Relaxed point defects in ZnGaSbTe (R3m)

Each is one defect in a periodic cell, named by the atoms that it adds and removes. Nearby atoms may have rearranged, and its site needn't be the most stable one. Unless it was free, the lattice is the bulk crystal's, which may come from another functional.

One Te vacancy (Ga16Sb16Te15Zn16), relaxed in r2SCAN+rVV10:
63
Lattice="8.6111 -4.9716 -7.0594 0 9.9433 -7.0594 8.6111 4.9716 7.0594" pbc="T T T"
Sb 8.611 4.989 -11.529
Te 8.611 0.066 -8.027
Te 6.465 3.738 -7.98
Te 10.757 3.738 -7.98
Te 4.315 7.425 -7.958
Te 12.907 7.425 -7.958
Te 8.611 7.474 -7.999
Zn 6.505 -1.216 -7.081
Zn 10.718 -1.216 -7.081
Zn 6.504 6.205 -7.003
Zn 10.718 6.205 -7.003
Zn 8.611 9.944 -7.027
Zn 8.611 2.586 -6.895
Sb 6.484 -1.178 -4.466
Sb 10.738 -1.178 -4.466
Sb 4.312 2.5 -4.469
Sb 12.911 2.5 -4.469
Sb 2.152 6.21 -4.476
Sb 15.071 6.21 -4.476
Sb 4.26 9.982 -4.468
Sb 12.963 9.982 -4.468
Sb 6.562 6.208 -4.382
Sb 10.66 6.208 -4.382
Sb 8.611 9.913 -4.438
Sb 8.611 2.822 -4.222
Ga 4.345 5.004 -3.665
Ga 12.877 5.004 -3.665
Ga 4.358 -2.457 -3.571
Ga 8.611 -2.465 -3.612
Ga 12.864 -2.457 -3.571
Ga 6.522 1.331 -3.638
Ga 10.7 1.331 -3.638
Ga 2.131 8.698 -3.599
Ga 6.396 8.71 -3.627
Ga 10.827 8.71 -3.627
Ga 15.092 8.698 -3.599
Ga 8.611 5.332 -2.807
Te 6.45 1.207 -0.953
Te 10.773 1.207 -0.953
Te 2.13 1.274 -0.981
Te 15.092 1.274 -0.981
Te 4.274 5.013 -0.974
Te 12.949 5.013 -0.974
Te 6.515 8.636 -0.968
Te 10.707 8.636 -0.968
Te 8.611 12.432 -0.948
Zn 8.611 6.877 -0.594
Zn 4.252 -0.012 -0.02
Zn 12.971 -0.012 -0.02
Zn 4.33 7.506 -0.014
Zn 12.892 7.506 -0.014
Zn 6.486 11.136 -0.025
Zn 10.737 11.136 -0.025
Zn 6.061 3.52 0.145
Zn 11.161 3.52 0.145
Sb 8.611 7.374 2.277
Sb 6.453 3.742 2.669
Sb 10.769 3.742 2.669
Ga 8.611 9.86 3.342
Ga 8.611 2.447 3.443
Ga 6.498 6.274 3.397
Ga 10.725 6.274 3.397
Zn 8.611 4.985 7.036
